Relaxed structures from a DFT study of SiBr3Cl adsorbed on Si-terminated TaSi2(10-12)

They can include metastable forms and reference structures, such as a clean host or a free molecule. Learned potentials proposed many of the starting structures, and made any amorphous part.

A slab (Br3ClSi61Ta27), relaxed in rev-vdW-DF2 with the first 45 atoms held:
92
Lattice="14.3049 0 0 -4.6427 10.6756 0 0 0 27.5" pbc="T T F"
Si 10.787 1.638 6
Si 6.519 2.264 6.038
Si -0.298 5.197 6
Si 9.74 5.822 6.038
Si 2.923 8.755 6
Si -1.344 9.381 6.038
Si 13.721 0.529 6.488
Si 2.636 4.087 6.488
Si 5.857 7.646 6.488
Ta 8.317 0.564 6.88
Si 4.068 1.101 6.86
Ta 11.538 4.123 6.88
Si 7.289 4.66 6.86
Ta 0.454 7.681 6.88
Si 10.509 8.218 6.86
Ta 0.257 3.004 7.31
Ta 3.478 6.563 7.31
Ta 6.698 10.121 7.31
Ta 1.67 0.107 7.74
Ta 4.891 3.665 7.74
Ta 8.112 7.224 7.74
Si 9.069 3.049 7.759
Si -2.015 6.607 7.759
Si 1.205 10.166 7.759
Si 12.182 1.921 8.132
Si 1.098 5.48 8.132
Si 4.319 9.038 8.132
Si 6.761 2.045 8.581
Si 2.493 2.671 8.62
Si 9.981 5.604 8.581
Si 5.714 6.229 8.62
Si -1.103 9.162 8.581
Si 8.935 9.788 8.62
Si 9.695 0.936 9.069
Si -1.389 4.494 9.069
Si 1.831 8.053 9.069
Si 0.042 1.508 9.442
Si 3.263 5.067 9.442
Si 6.483 8.625 9.442
Ta 4.291 0.971 9.461
Ta 7.512 4.53 9.461
Ta 10.733 8.088 9.461
Ta 10.536 3.411 9.891
Ta -0.548 6.97 9.891
Ta 2.672 10.528 9.891
Ta 11.948 0.515 10.301
Si 5.046 3.442 10.313
Ta 0.865 4.073 10.299
Si 8.267 6.999 10.313
Ta 4.086 7.632 10.302
Si -2.815 10.558 10.312
Si 8.179 2.326 10.698
Si 11.399 5.884 10.698
Si 0.315 9.443 10.698
Si 12.776 3.083 11.173
Si 1.693 6.642 11.176
Si 9.14 9.573 11.249
Si 4.914 10.201 11.175
Si 2.701 2.459 11.259
Si 5.922 6.017 11.261
Si 5.648 1.36 11.713
Si 8.87 4.918 11.714
Si -2.216 8.477 11.717
Ta 0.287 1.41 12.018
Ta 3.507 4.967 12.024
Ta 6.729 8.528 12.023
Si 10.404 1.926 12.21
Si -0.683 5.486 12.21
Si 2.54 9.042 12.21
Ta 3.323 0.231 12.387
Ta 6.545 3.789 12.388
Ta 9.765 7.348 12.389
Ta 7.913 0.915 12.84
Ta 11.136 4.473 12.841
Ta 0.05 8.031 12.841
Si 12.215 0.268 12.94
Si 1.12 3.819 12.939
Si 4.347 7.38 12.944
Si 4.156 2.668 13.24
Si 7.378 6.226 13.24
Si -3.728 9.79 13.23
Si 12.775 2.649 13.578
Si 8.868 3.314 13.621
Si 1.67 6.192 13.578
Si -2.218 6.873 13.625
Si 4.899 9.76 13.576
Si 1.004 10.43 13.618
Br 13.639 0.55 16.63
Br 1.84 3.155 16.559
Br -1.8 10.353 16.556
Si 1.361 1.13 17.312
Cl 1.396 1.15 19.353

A slab (Br3ClSi61Ta27), relaxed in rev-vdW-DF2 with the first 45 atoms held:
92
Lattice="14.3049 0 0 -4.6427 10.6756 0 0 0 27.5" pbc="T T F"
Si 10.787 1.638 6
Si 6.519 2.264 6.038
Si -0.298 5.197 6
Si 9.74 5.822 6.038
Si 2.923 8.755 6
Si -1.344 9.381 6.038
Si 13.721 0.529 6.488
Si 2.636 4.087 6.488
Si 5.857 7.646 6.488
Ta 8.317 0.564 6.88
Si 4.068 1.101 6.86
Ta 11.538 4.123 6.88
Si 7.289 4.66 6.86
Ta 0.454 7.681 6.88
Si 10.509 8.218 6.86
Ta 0.257 3.004 7.31
Ta 3.478 6.563 7.31
Ta 6.698 10.121 7.31
Ta 1.67 0.107 7.74
Ta 4.891 3.665 7.74
Ta 8.112 7.224 7.74
Si 9.069 3.049 7.759
Si -2.015 6.607 7.759
Si 1.205 10.166 7.759
Si 12.182 1.921 8.132
Si 1.098 5.48 8.132
Si 4.319 9.038 8.132
Si 6.761 2.045 8.581
Si 2.493 2.671 8.62
Si 9.981 5.604 8.581
Si 5.714 6.229 8.62
Si -1.103 9.162 8.581
Si 8.935 9.788 8.62
Si 9.695 0.936 9.069
Si -1.389 4.494 9.069
Si 1.831 8.053 9.069
Si 0.042 1.508 9.442
Si 3.263 5.067 9.442
Si 6.483 8.625 9.442
Ta 4.291 0.971 9.461
Ta 7.512 4.53 9.461
Ta 10.733 8.088 9.461
Ta 10.536 3.411 9.891
Ta -0.548 6.97 9.891
Ta 2.672 10.528 9.891
Ta 11.949 0.515 10.3
Si 5.047 3.442 10.312
Ta 0.865 4.073 10.302
Si 8.267 7.001 10.312
Ta 4.086 7.631 10.302
Si -2.817 10.558 10.312
Si 8.179 2.325 10.697
Si 11.399 5.883 10.697
Si 0.316 9.443 10.698
Si 12.777 3.081 11.168
Si 1.693 6.643 11.175
Si 4.913 10.2 11.172
Si 2.702 2.459 11.259
Si 5.923 6.019 11.262
Si 9.141 9.577 11.263
Si 5.648 1.36 11.715
Si 8.869 4.919 11.715
Si -2.213 8.475 11.711
Ta 0.287 1.41 12.022
Ta 3.509 4.969 12.023
Ta 6.729 8.529 12.02
Si 10.402 1.927 12.212
Si -0.682 5.486 12.21
Si 2.541 9.043 12.211
Ta 3.324 0.23 12.387
Ta 6.545 3.789 12.388
Ta 9.767 7.346 12.385
Ta 7.914 0.915 12.84
Ta 11.135 4.474 12.838
Ta 0.05 8.032 12.841
Si 12.205 0.273 12.939
Si 1.124 3.824 12.944
Si 4.347 7.385 12.944
Si 4.154 2.668 13.241
Si 7.379 6.229 13.242
Si -3.7 9.783 13.237
Si 12.782 2.663 13.571
Si 8.866 3.316 13.623
Si 1.678 6.203 13.578
Si -2.22 6.874 13.623
Si 4.911 9.77 13.575
Si 1.004 10.432 13.622
Br 8.064 9.017 16.385
Br 0.116 1.509 16.603
Br 10.81 1.397 16.706
Si 12.664 0.352 17.302
Cl 12.738 0.187 19.335

A slab (Br3ClSi61Ta27), relaxed in rev-vdW-DF2 with the first 45 atoms held:
92
Lattice="14.3049 0 0 -4.6427 10.6756 0 0 0 27.5" pbc="T T F"
Si 10.787 1.638 6
Si 6.519 2.264 6.038
Si -0.298 5.197 6
Si 9.74 5.822 6.038
Si 2.923 8.755 6
Si -1.344 9.381 6.038
Si 13.721 0.529 6.488
Si 2.636 4.087 6.488
Si 5.857 7.646 6.488
Ta 8.317 0.564 6.88
Si 4.068 1.101 6.86
Ta 11.538 4.123 6.88
Si 7.289 4.66 6.86
Ta 0.454 7.681 6.88
Si 10.509 8.218 6.86
Ta 0.257 3.004 7.31
Ta 3.478 6.563 7.31
Ta 6.698 10.121 7.31
Ta 1.67 0.107 7.74
Ta 4.891 3.665 7.74
Ta 8.112 7.224 7.74
Si 9.069 3.049 7.759
Si -2.015 6.607 7.759
Si 1.205 10.166 7.759
Si 12.182 1.921 8.132
Si 1.098 5.48 8.132
Si 4.319 9.038 8.132
Si 6.761 2.045 8.581
Si 2.493 2.671 8.62
Si 9.981 5.604 8.581
Si 5.714 6.229 8.62
Si -1.103 9.162 8.581
Si 8.935 9.788 8.62
Si 9.695 0.936 9.069
Si -1.389 4.494 9.069
Si 1.831 8.053 9.069
Si 0.042 1.508 9.442
Si 3.263 5.067 9.442
Si 6.483 8.625 9.442
Ta 4.291 0.971 9.461
Ta 7.512 4.53 9.461
Ta 10.733 8.088 9.461
Ta 10.536 3.411 9.891
Ta -0.548 6.97 9.891
Ta 2.672 10.528 9.891
Ta 11.949 0.515 10.302
Si 5.048 3.441 10.312
Ta 0.864 4.074 10.302
Si 8.267 7 10.313
Ta 4.085 7.632 10.299
Si -2.818 10.558 10.313
Si 8.178 2.326 10.698
Si 11.4 5.884 10.698
Si 0.315 9.443 10.698
Si 2.699 2.456 11.25
Si 12.777 3.084 11.175
Si 1.692 6.641 11.173
Si 4.913 10.2 11.176
Si 5.922 6.018 11.259
Si 9.143 9.576 11.261
Si 5.648 1.36 11.717
Si 8.869 4.919 11.713
Si -2.214 8.477 11.714
Ta 0.288 1.411 12.023
Ta 3.508 4.968 12.018
Ta 6.728 8.526 12.024
Si 10.403 1.925 12.21
Si -0.681 5.484 12.209
Si 2.538 9.044 12.21
Ta 3.324 0.231 12.389
Ta 6.544 3.79 12.388
Ta 9.766 7.347 12.388
Ta 7.913 0.914 12.841
Ta 11.134 4.473 12.84
Ta 0.051 8.031 12.841
Si 12.21 0.263 12.944
Si 1.131 3.827 12.941
Si 4.341 7.377 12.939
Si 4.136 2.673 13.231
Si 7.377 6.227 13.239
Si -3.707 9.785 13.24
Si 12.762 2.643 13.576
Si 8.868 3.313 13.618
Si 1.691 6.208 13.577
Si -2.216 6.872 13.621
Si 4.892 9.751 13.578
Si 1.003 10.432 13.624
Br 6.1 3.301 16.548
Br 5.154 6.796 16.544
Br 2.609 4.232 16.647
Si 4.649 4.782 17.31
Cl 4.705 4.813 19.35

A slab (Br3ClSi61Ta27), relaxed in rev-vdW-DF2 with the first 45 atoms held:
92
Lattice="14.3049 0 0 -4.6427 10.6756 0 0 0 27.5" pbc="T T F"
Si 10.787 1.638 6
Si 6.519 2.264 6.038
Si -0.298 5.197 6
Si 9.74 5.822 6.038
Si 2.923 8.755 6
Si -1.344 9.381 6.038
Si 13.721 0.529 6.488
Si 2.636 4.087 6.488
Si 5.857 7.646 6.488
Ta 8.317 0.564 6.88
Si 4.068 1.101 6.86
Ta 11.538 4.123 6.88
Si 7.289 4.66 6.86
Ta 0.454 7.681 6.88
Si 10.509 8.218 6.86
Ta 0.257 3.004 7.31
Ta 3.478 6.563 7.31
Ta 6.698 10.121 7.31
Ta 1.67 0.107 7.74
Ta 4.891 3.665 7.74
Ta 8.112 7.224 7.74
Si 9.069 3.049 7.759
Si -2.015 6.607 7.759
Si 1.205 10.166 7.759
Si 12.182 1.921 8.132
Si 1.098 5.48 8.132
Si 4.319 9.038 8.132
Si 6.761 2.045 8.581
Si 2.493 2.671 8.62
Si 9.981 5.604 8.581
Si 5.714 6.229 8.62
Si -1.103 9.162 8.581
Si 8.935 9.788 8.62
Si 9.695 0.936 9.069
Si -1.389 4.494 9.069
Si 1.831 8.053 9.069
Si 0.042 1.508 9.442
Si 3.263 5.067 9.442
Si 6.483 8.625 9.442
Ta 4.291 0.971 9.461
Ta 7.512 4.53 9.461
Ta 10.733 8.088 9.461
Ta 10.536 3.411 9.891
Ta -0.548 6.97 9.891
Ta 2.672 10.528 9.891
Ta 11.949 0.514 10.302
Si 5.047 3.442 10.312
Ta 0.865 4.073 10.299
Si 8.268 7.001 10.313
Ta 4.086 7.632 10.302
Si -2.817 10.559 10.313
Si 8.18 2.325 10.697
Si 11.398 5.885 10.697
Si 0.315 9.442 10.697
Si 12.777 3.083 11.167
Si 1.693 6.64 11.172
Si 4.914 10.201 11.175
Si 2.699 2.46 11.264
Si 5.922 6.017 11.259
Si 9.144 9.577 11.261
Si 5.652 1.357 11.71
Si 8.87 4.919 11.714
Si -2.216 8.477 11.717
Ta 0.287 1.411 12.02
Ta 3.508 4.969 12.024
Ta 6.73 8.528 12.023
Si 10.402 1.925 12.207
Si -0.681 5.484 12.212
Si 2.54 9.043 12.211
Ta 3.326 0.23 12.385
Ta 6.547 3.788 12.387
Ta 9.766 7.348 12.389
Ta 7.914 0.915 12.841
Ta 11.135 4.472 12.836
Ta 0.05 8.031 12.84
Si 12.212 0.267 12.942
Si 1.12 3.824 12.94
Si 4.348 7.383 12.943
Si 4.171 2.669 13.232
Si 7.377 6.227 13.238
Si -3.708 9.791 13.245
Si 12.767 2.647 13.568
Si 8.87 3.314 13.622
Si 1.687 6.209 13.574
Si -2.219 6.872 13.623
Si 4.898 9.759 13.578
Si 1.001 10.432 13.622
Br 2.416 2.451 16.402
Br -0.208 4.922 16.672
Br 13.302 1.389 16.828
Si 0.488 2.942 17.369
Cl 0.706 2.97 19.398

A slab (Br3ClSi61Ta27), relaxed in rev-vdW-DF2 with the first 45 atoms held:
92
Lattice="14.3049 0 0 -4.6427 10.6756 0 0 0 27.5" pbc="T T F"
Si 10.787 1.638 6
Si 6.519 2.264 6.038
Si -0.298 5.197 6
Si 9.74 5.822 6.038
Si 2.923 8.755 6
Si -1.344 9.381 6.038
Si 13.721 0.529 6.488
Si 2.636 4.087 6.488
Si 5.857 7.646 6.488
Ta 8.317 0.564 6.88
Si 4.068 1.101 6.86
Ta 11.538 4.123 6.88
Si 7.289 4.66 6.86
Ta 0.454 7.681 6.88
Si 10.509 8.218 6.86
Ta 0.257 3.004 7.31
Ta 3.478 6.563 7.31
Ta 6.698 10.121 7.31
Ta 1.67 0.107 7.74
Ta 4.891 3.665 7.74
Ta 8.112 7.224 7.74
Si 9.069 3.049 7.759
Si -2.015 6.607 7.759
Si 1.205 10.166 7.759
Si 12.182 1.921 8.132
Si 1.098 5.48 8.132
Si 4.319 9.038 8.132
Si 6.761 2.045 8.581
Si 2.493 2.671 8.62
Si 9.981 5.604 8.581
Si 5.714 6.229 8.62
Si -1.103 9.162 8.581
Si 8.935 9.788 8.62
Si 9.695 0.936 9.069
Si -1.389 4.494 9.069
Si 1.831 8.053 9.069
Si 0.042 1.508 9.442
Si 3.263 5.067 9.442
Si 6.483 8.625 9.442
Ta 4.291 0.971 9.461
Ta 7.512 4.53 9.461
Ta 10.733 8.088 9.461
Ta 10.536 3.411 9.891
Ta -0.548 6.97 9.891
Ta 2.672 10.528 9.891
Ta 11.949 0.514 10.299
Si 5.046 3.441 10.313
Ta 0.865 4.073 10.302
Si 8.269 6.999 10.312
Ta 4.085 7.632 10.302
Si -2.817 10.559 10.313
Si 8.178 2.326 10.698
Si 11.399 5.885 10.698
Si 0.316 9.443 10.698
Si 12.777 3.083 11.176
Si 5.92 6.015 11.25
Si 1.693 6.643 11.175
Si 4.913 10.2 11.173
Si 2.701 2.459 11.261
Si 9.142 9.577 11.259
Si 5.65 1.36 11.714
Si 8.868 4.919 11.717
Si -2.215 8.477 11.713
Ta 0.286 1.409 12.024
Ta 3.509 4.969 12.023
Ta 6.729 8.527 12.018
Si 10.401 1.927 12.21
Si -0.681 5.484 12.21
Si 2.54 9.043 12.209
Ta 3.324 0.23 12.388
Ta 6.545 3.789 12.389
Ta 9.765 7.348 12.388
Ta 7.915 0.914 12.841
Ta 11.134 4.472 12.841
Ta 0.05 8.032 12.84
Si 12.204 0.26 12.939
Si 1.126 3.821 12.944
Si 4.352 7.385 12.941
Si 4.157 2.668 13.24
Si 7.357 6.231 13.231
Si -3.707 9.786 13.239
Si 12.755 2.634 13.578
Si 8.866 3.315 13.624
Si 1.678 6.201 13.576
Si -2.216 6.871 13.618
Si 4.912 9.767 13.578
Si 1.005 10.431 13.621
Br 9.316 6.849 16.551
Br 5.827 7.794 16.644
Br 8.383 10.347 16.551
Si 7.869 8.334 17.312
Cl 7.919 8.36 19.353
